Relaxed surfaces of SiCu17P9 (I-4m2)

Miller indices refer to the conventional cell with roughly a = 11.6 Å, c = 5.5 Å. A slab's termination, or an adsorbate's site, needn't be the most stable one. Unless it was free, the lattice is the bulk crystal's, which may come from another functional.

A (301) slab (68 Cu, 36 P and 4 Si atoms), relaxed in r2SCAN with the first 54 atoms held:
108
Lattice="11.5923 0 0 5.7924 10.0413 0 0 0 25.265" pbc="T T F"
Cu 13.523 5.497 10.225
Cu 11.518 8.967 10.225
Cu 7.726 2.3 10.261
Cu 11.592 2.314 10.342
Cu 5.853 5.543 10.261
Cu 9.601 5.546 10.258
Cu 7.797 8.885 10.342
Cu 15.454 8.926 10.284
Cu 3.866 2.233 10.355
P 0.017 0.01 11.025
P 3.865 0.008 11.078
P 1.938 3.344 11.078
P 5.796 3.348 11.072
P 9.654 3.352 11.067
P 7.727 6.688 11.067
P 11.635 6.72 11.071
P 15.411 6.702 11.097
P 13.506 10.001 11.097
Cu 1.917 1.107 11.846
Cu 9.661 1.092 11.844
Cu 5.774 7.823 11.844
Cu 5.814 1.099 11.858
Cu 3.857 4.487 11.858
Cu 7.735 4.468 11.884
Cu 11.592 4.488 11.879
Cu 9.68 7.799 11.879
Si 13.523 7.811 11.861
Cu 3.865 0.069 13.416
Cu 1.991 3.313 13.416
Cu 5.739 3.315 13.413
Cu 9.661 3.266 13.381
Cu 7.657 6.737 13.381
Cu 11.592 6.696 13.439
Cu 0.004 0.003 13.511
Cu 7.731 0.084 13.497
Cu 3.936 6.654 13.497
P 1.934 1.117 14.228
P 5.792 1.121 14.223
P 9.669 1.114 14.233
P 3.865 4.457 14.223
P 7.773 4.49 14.227
P 5.796 7.819 14.233
P 13.54 7.821 14.181
P 11.55 4.472 14.252
P 9.645 7.77 14.252
Cu 3.874 2.237 15.04
Cu 7.731 2.258 15.034
Cu 11.587 2.256 15.013
Cu 5.819 5.568 15.034
Si 9.661 5.58 15.017
Cu 13.504 5.593 14.999
Cu 7.745 8.91 15.013
Cu 11.592 8.903 14.999
Cu 15.44 8.918 15.001
Cu 1.935 1.118 7.518
Cu 9.643 1.103 7.542
Cu 5.774 7.802 7.542
Cu 5.78 1.11 7.56
Cu 3.85 4.452 7.56
Cu 7.713 4.455 7.634
Cu 11.58 4.472 7.649
Cu 9.66 7.796 7.649
Cu 13.496 7.795 7.703
P 11.584 2.189 7.818
P 13.523 5.556 7.835
P 7.685 8.94 7.818
P 11.569 8.937 7.835
P 15.459 8.929 7.796
P 3.857 2.228 7.896
P 7.708 2.215 7.884
P 5.77 5.57 7.884
P 9.643 5.57 7.888
Cu 3.838 0.01 8.73
Cu 1.926 3.319 8.73
Cu 5.764 3.329 8.725
Cu 9.661 3.308 8.714
Cu 7.692 6.716 8.714
Si 17.372 10.034 8.719
Cu 7.721 0.004 8.753
Cu 3.862 6.686 8.753
Cu 11.582 6.69 8.767
Cu 1.838 1.062 16.545
Cu 9.785 1.051 16.537
Cu 5.815 1.163 16.52
Cu 7.506 4.336 16.541
Cu 3.913 4.456 16.52
Cu 5.8 7.95 16.537
Cu 11.68 4.398 16.669
Cu 13.552 7.828 16.654
Cu 9.646 7.92 16.669
P 9.661 5.58 17.272
P 13.545 5.586 17.405
P 11.607 8.942 17.405
P 11.604 2.232 17.489
P 7.732 8.936 17.489
P 15.456 8.927 17.451
P 3.936 2.273 17.557
Cu 9.616 3.337 17.586
Cu 7.695 6.662 17.586
Cu 11.593 6.696 17.59
Cu 7.737 0.046 17.661
Cu 3.883 0.064 17.731
P 7.669 2.261 17.674
Cu 1.996 3.331 17.731
P 5.79 5.513 17.674
Cu 3.906 6.679 17.661
Cu 0.004 0.002 17.902
Si 5.788 3.343 18.209

A (301) slab (68 Cu, 36 P and 4 Si atoms), relaxed in r2SCAN with the first 38 atoms held:
108
Lattice="11.5923 0 0 5.7924 10.0413 0 0 0 26.7614" pbc="T T F"
P 15.411 6.702 11.097
P 13.506 10.001 11.097
Cu 1.917 1.107 11.846
Cu 9.661 1.092 11.844
Cu 5.774 7.823 11.844
Cu 5.814 1.099 11.858
Cu 3.857 4.487 11.858
Cu 7.735 4.468 11.884
Cu 11.592 4.488 11.879
Cu 9.68 7.799 11.879
Si 13.523 7.811 11.861
Cu 3.865 0.069 13.416
Cu 1.991 3.313 13.416
Cu 5.739 3.315 13.413
Cu 9.661 3.266 13.381
Cu 7.657 6.737 13.381
Cu 11.592 6.696 13.439
Cu 0.004 0.003 13.511
Cu 7.731 0.084 13.497
Cu 3.936 6.654 13.497
P 1.934 1.117 14.228
P 5.792 1.121 14.223
P 9.669 1.114 14.233
P 3.865 4.457 14.223
P 7.773 4.49 14.227
P 5.796 7.819 14.233
P 13.54 7.821 14.181
P 11.55 4.472 14.252
P 9.645 7.77 14.252
Cu 3.874 2.237 15.04
Cu 7.731 2.258 15.034
Cu 11.587 2.256 15.013
Cu 5.819 5.568 15.034
Si 9.661 5.58 15.017
Cu 13.504 5.593 14.999
Cu 7.745 8.91 15.013
Cu 11.592 8.903 14.999
Cu 15.44 8.918 15.001
Cu 1.947 1.141 7.375
Cu 5.753 7.786 7.42
Cu 5.798 1.103 7.552
Cu 7.728 4.451 7.624
Cu 11.55 4.439 7.688
P 13.48 5.585 7.732
Cu 9.62 7.822 7.737
Cu 13.494 7.838 7.703
P 11.544 2.119 7.844
P 3.862 2.234 7.822
Cu 3.81 4.476 7.752
P 5.765 5.57 7.844
P 9.641 5.59 7.845
P 11.547 8.93 7.766
P 7.631 8.973 7.814
P 15.479 9.009 7.792
P 7.694 2.222 7.927
Cu 9.647 3.173 8.641
Cu 3.812 0.049 8.723
Si 11.516 0.011 8.722
Cu 7.81 0.061 8.689
Cu 13.46 3.248 8.716
Cu 5.779 3.322 8.72
Cu 7.652 6.724 8.71
Cu 15.462 6.775 8.731
Cu 11.583 6.686 8.796
Cu 13.572 5.454 10.076
Cu 11.517 9.003 10.102
Cu 3.847 2.235 10.215
Cu 5.873 5.534 10.203
Cu 9.526 5.485 10.158
Cu 7.794 8.896 10.244
Cu 15.467 8.954 10.175
Cu 7.734 2.318 10.251
Cu 11.59 2.306 10.254
P 0.013 0.005 11.052
P 3.867 0.008 11.101
P 1.935 3.349 11.1
P 5.781 3.341 11.089
P 9.673 3.344 11.071
P 7.73 6.705 11.084
P 11.655 6.733 11.103
Cu 1.123 0.646 16.314
Cu 10.002 0.946 16.521
Cu 5.803 1.176 16.528
Cu 7.502 4.332 16.545
Cu 3.919 4.437 16.529
Cu 5.82 8.187 16.523
Cu 11.672 4.365 16.672
Cu 13.56 7.831 16.656
Cu 9.616 7.928 16.669
P 9.646 5.57 17.269
P 13.548 5.608 17.377
P 11.628 8.929 17.38
Cu 7.765 0.076 17.583
Cu 9.626 3.297 17.613
Cu 3.948 6.686 17.583
Cu 7.668 6.689 17.611
Cu 11.581 6.686 17.564
P 15.438 8.915 17.573
P 3.939 2.274 17.651
P 7.65 2.274 17.708
P 5.795 5.489 17.707
Cu 3.961 0.038 17.772
P 11.633 2.223 17.756
Cu 2.014 3.411 17.774
P 7.739 8.963 17.759
Si 5.796 3.346 18.278
Cu 17.267 9.974 18.321
Cu 1.994 1.151 18.541

A (211) slab (51 Cu, 27 P and 3 Si atoms), relaxed in r2SCAN with the first 27 atoms held:
81
Lattice="8.6426 0 0 -2.5898 11.2993 0 0 0 24.8228" pbc="T T F"
Cu 5.134 3.219 10.843
Cu 4.295 6.873 10.846
Cu 3.364 10.683 10.831
P 6.946 1.549 11.157
P 6.042 5.35 11.166
P 5.193 9.165 11.187
Si 0 0 11.481
Cu 7.779 3.745 11.502
Cu -1.727 7.555 11.46
Cu 2.689 0.616 12.131
Cu 1.783 4.375 12.061
Cu 0.894 8.131 12.174
P 3.458 2.781 12.415
P 2.595 6.541 12.421
P 1.731 10.301 12.428
Cu 5.215 1.195 12.742
Cu 3.478 8.733 12.723
Cu 4.337 4.951 12.755
Cu 6.916 5.623 13.292
Cu 7.779 1.783 13.362
Cu 6.053 9.243 13.431
P 0.859 0.18 13.628
P -0.03 3.972 13.713
P -0.853 7.732 13.677
Cu 1.701 2.371 13.982
Cu 0.853 6.124 13.992
Cu -0.015 9.923 13.978
P 6.429 9.316 7.007
P 7.851 1.749 7.322
P 7.028 5.675 7.32
Cu 6.215 3.361 7.398
Cu 4.514 10.771 7.494
Si -0.638 7.765 7.625
Cu 5.444 7.391 7.686
Cu -0.185 3.961 7.918
Cu 0.703 0.069 7.969
Cu 1.657 8.285 8.347
P 3.414 6.758 8.544
P 2.516 10.437 8.518
P 4.356 2.983 8.619
Cu 5.249 5.2 8.833
Cu 3.705 0.841 8.869
Cu 6.169 1.325 8.912
Cu 2.811 4.611 8.865
Cu 4.091 8.883 9.157
Cu -1.946 9.149 9.35
Cu 0.031 2.027 9.471
Cu -0.918 5.756 9.596
P 0.855 4.183 9.925
P 1.709 0.369 9.96
P -0.001 7.924 9.968
Cu 1.714 6.4 10.244
Cu 0.831 10.061 10.25
Cu 2.512 2.541 10.264
Cu 4.222 2.954 14.569
Cu 3.431 6.759 14.569
Cu 2.607 10.472 14.576
P 6.045 1.398 14.945
P 5.202 5.126 14.937
P 4.313 8.908 14.939
Si 6.899 3.562 15.224
Cu 6.109 7.32 15.303
Cu 5.236 11.12 15.257
Cu 0.919 4.174 15.942
Cu -0.034 7.92 15.958
Cu 1.744 0.386 16.065
Cu 4.184 0.957 16.143
Cu 2.433 8.485 16.124
Cu 3.354 4.725 16.186
P 0.86 10.104 16.213
P 2.592 2.568 16.276
P 1.747 6.343 16.271
Cu 5.357 9.143 16.917
Cu 6.951 1.469 17.048
Cu 6.035 5.474 17.061
Cu 0.621 2.155 17.351
P 7.58 3.72 17.364
Cu -0.211 5.864 17.354
Cu -0.994 9.668 17.484
P 6.006 11.266 17.517
P 6.891 7.529 17.552

A (411) slab (85 Cu, 45 P and 5 Si atoms), relaxed in r2SCAN with the first 46 atoms held:
135
Lattice="11.5923 0 0 1.9382 12.6709 0 0 0 26.2543" pbc="T T F"
Cu 5.726 1.419 11.197
Cu 9.661 1.473 11.243
Cu 2.005 1.527 11.289
P 1.934 3.836 11.444
P 5.842 3.806 11.456
P 9.619 3.829 11.476
Cu 1.943 6.189 11.683
Cu 5.8 6.168 11.682
Cu 9.657 6.164 11.662
Cu 9.664 10.831 12.071
Cu 5.804 10.919 12.146
P 11.609 0.568 12.241
Cu 1.938 10.837 12.153
P 3.865 0.583 12.291
P 7.714 0.635 12.298
Si 7.731 2.946 12.493
Cu 11.573 2.93 12.479
Cu 3.888 2.962 12.507
Cu 3.869 7.726 12.833
Cu 7.791 7.689 12.879
Cu 11.539 7.686 12.876
P 3.877 10.023 13.122
P 7.734 10.018 13.118
P 11.592 10.013 13.114
Cu 3.855 12.381 13.309
Cu 7.752 12.392 13.318
Cu 11.6 12.395 13.304
Cu 1.864 4.365 13.697
Cu 5.8 4.419 13.743
Cu 9.735 4.473 13.789
P 9.665 6.782 13.945
P 1.981 6.751 13.957
P 5.757 6.775 13.977
Cu 1.938 9.114 14.183
Cu 5.795 9.11 14.162
Cu 9.674 9.135 14.183
Cu 3.865 1.106 14.572
Cu 11.597 1.194 14.646
Cu 7.731 1.112 14.654
P 7.747 3.514 14.742
P 11.596 3.529 14.792
P 3.852 3.581 14.798
Si 3.869 5.892 14.993
Cu 7.712 5.876 14.98
Cu 11.618 5.908 15.007
Cu 11.6 10.672 15.333
P 2.025 7.514 7.244
P 5.808 7.539 7.215
P 9.685 7.517 7.157
Cu 3.798 8.886 7.343
Cu 5.842 5.257 7.603
Cu 1.877 5.287 7.692
Cu 9.769 5.326 7.685
Si 5.961 9.82 7.654
Cu 8.288 9.145 7.772
P 11.598 4.045 7.942
P 3.877 4.159 7.997
P 7.789 4.167 7.955
Cu 11.596 1.809 8.248
Cu 7.769 6.647 8.235
Cu 11.633 6.979 8.154
Cu 3.892 6.569 8.314
Cu 3.863 1.931 8.519
Cu 7.735 1.96 8.507
Cu 4.018 11.042 8.624
Cu 7.65 11.252 8.801
P 1.913 0.737 8.861
P 9.669 0.835 8.882
P 5.795 0.861 8.879
Cu 1.891 3.215 9.12
Cu 5.8 3.313 9.176
Cu 9.718 3.305 9.182
Cu 11.562 11.25 9.164
Cu 5.825 7.913 9.543
Cu 9.675 7.886 9.545
Cu 1.973 7.84 9.575
P 9.589 10.264 9.637
P 2.004 10.383 9.68
Si 0.006 0.011 9.998
P 5.792 10.256 9.981
Cu 5.77 12.583 9.988
Cu 9.598 12.611 10.008
Cu 7.709 4.791 10.196
Cu 11.736 4.777 10.177
Cu 3.778 4.724 10.271
P 3.896 7.07 10.646
P 11.593 7.064 10.611
P 7.724 7.074 10.657
Cu 11.633 9.386 10.803
Cu 3.796 9.421 10.857
Cu 7.792 9.396 10.883
Cu 3.971 10.687 15.346
Cu 7.645 10.663 15.381
P 1.932 0.327 15.563
P 5.81 0.297 15.639
P 9.673 0.298 15.595
Cu 1.963 2.724 15.941
Cu 5.804 2.683 15.859
Cu 9.63 2.655 15.895
Cu 9.655 7.313 16.208
Cu 1.783 7.425 16.239
Cu 5.862 7.436 16.353
P 1.906 9.744 16.431
P 9.719 9.71 16.487
P 5.782 9.775 16.621
Cu 5.838 12.158 16.665
Cu 1.926 12.309 16.747
Cu 9.718 12.249 16.763
Cu 3.818 8.719 17.046
Cu 11.575 3.887 17.1
Cu 7.78 8.758 17.091
Cu 3.855 3.96 17.237
P 3.865 6.397 17.192
Cu 7.767 4.023 17.253
P 7.738 6.439 17.311
P 11.566 6.548 17.439
Si 11.626 8.82 17.589
Cu 1.879 5.401 17.74
Cu 5.804 5.36 17.772
Cu 1.985 0.858 17.898
Cu 9.687 5.434 17.906
Cu 5.755 0.569 18.106
Cu 4.033 11.075 18.113
P 5.839 3.093 18.178
P 9.687 3.186 18.231
P 1.907 3.18 18.304
Cu 9.732 0.147 18.484
Cu 7.871 1.869 18.453
Cu 12.966 10.538 18.511
Cu 10.459 10.567 18.536
Cu 11.491 1.9 18.623
Cu 3.899 2.058 18.766
P 5.736 12.468 18.999
P 2.281 12.416 19.214
P 9.507 12.435 19.186

A (100) slab (34 Cu, 18 P and 2 Si atoms), relaxed in r2SCAN:
54
Lattice="5.4629 0 0 0 11.5959 0 0 0 23.9461" pbc="T T F"
P 1.414 3.877 7.032
P 1.414 7.718 7.032
P 1.218 0 7.114
Cu 0.1 2.034 7.242
Cu 0.1 9.562 7.242
Cu 2.642 5.798 7.342
Cu 0.202 5.798 7.417
Cu 2.538 1.923 7.459
Cu 2.538 9.673 7.459
Si 0.025 0 9.048
Cu 0.054 3.839 9.028
Cu 0.054 7.757 9.028
Cu 2.704 0 9.06
P 4.145 1.91 9.057
Cu 2.669 3.932 9.053
P 4.121 5.798 9.073
Cu 2.669 7.664 9.053
P 4.145 9.686 9.057
P 1.321 0 10.986
Cu 2.731 1.918 10.978
P 1.37 3.881 11.021
Cu 0.026 5.798 10.971
Cu 2.752 5.798 11.025
P 1.37 7.714 11.021
Cu 2.731 9.678 10.978
Cu 0.005 2.018 11.073
Cu 0.005 9.578 11.073
Cu 0.02 0 12.921
P 4.102 1.916 12.925
Cu 2.736 3.78 12.873
Cu 2.736 7.816 12.873
P 4.102 9.679 12.925
Cu 2.757 0 12.975
Cu 0 3.88 12.968
P 4.052 5.798 12.96
Cu 0 7.716 12.968
P 1.39 0 14.873
Cu 5.4 1.866 14.893
Cu 2.785 1.959 14.918
P 1.413 3.888 14.889
Si 2.757 5.798 14.899
Cu 5.435 5.798 14.886
P 1.413 7.708 14.889
Cu 2.785 9.637 14.918
Cu 5.4 9.73 14.893
Cu 2.933 0 16.529
Cu 5.269 3.875 16.487
Cu 5.269 7.721 16.487
Cu 5.374 0 16.604
Cu 2.831 3.764 16.704
Cu 2.831 7.832 16.704
P 3.95 5.798 16.832
P 4.146 1.921 16.914
P 4.146 9.675 16.914
